Relaxed crystal structures

Cs2HfO3 (Cmcm), relaxed in HSE06:
{"group": "Cmcm", "cell": {"a": 11.366, "b": 7.762, "c": 5.909}, "sites": [["Cs", "8g", 0.1625, 0.1451, 0.25], ["Hf", "4c", 0, 0.5815, 0.25], ["O", "4c", 0, 0.8272, 0.25], ["O", "8e", 0.3837, 0, 0]]}

Sr2Hf3O8 (C2/m), relaxed in HSE06:
{"group": "C2/m", "cell": {"a": 11.865, "b": 6.518, "c": 5.457, "beta": 110.66}, "sites": [["Sr", "4i", 0.2801, 0, 0.8416], ["Hf", "2a", 0, 0, 0], ["Hf", "4h", 0, 0.2628, 0.5], ["O", "4i", 0.0957, 0, 0.4066], ["O", "4i", 0.3977, 0, 0.5466], ["O", "8j", 0.1026, 0.2167, 0.8906]]}

Ba4Hf3O10 (I4/mmm), relaxed in HSE06:
{"group": "I4/mmm", "cell": {"a": 4.174, "c": 30.108}, "sites": [["Ba", "4e", 0, 0, 0.2963], ["Ba", "4e", 0, 0, 0.4312], ["Hf", "2a", 0, 0, 0], ["Hf", "4e", 0, 0, 0.1395], ["O", "4c", 0, 0.5, 0], ["O", "4e", 0, 0, 0.0693], ["O", "4e", 0, 0, 0.2084], ["O", "8g", 0, 0.5, 0.1387]]}

Ba3Hf2O7 (I4/mmm), relaxed in HSE06:
{"group": "I4/mmm", "cell": {"a": 4.173, "c": 21.762}, "sites": [["Ba", "2a", 0, 0, 0], ["Ba", "4e", 0, 0, 0.1861], ["Hf", "4e", 0, 0, 0.403], ["O", "2b", 0, 0, 0.5], ["O", "4e", 0, 0, 0.3076], ["O", "8g", 0, 0.5, 0.096]]}

Cs2O (R-3m), relaxed in HSE06:
{"group": "R-3m", "cell": {"a": 4.217, "c": 22.04}, "sites": [["Cs", "6c", 0, 0, 0.2659], ["O", "3a", 0, 0, 0]]}
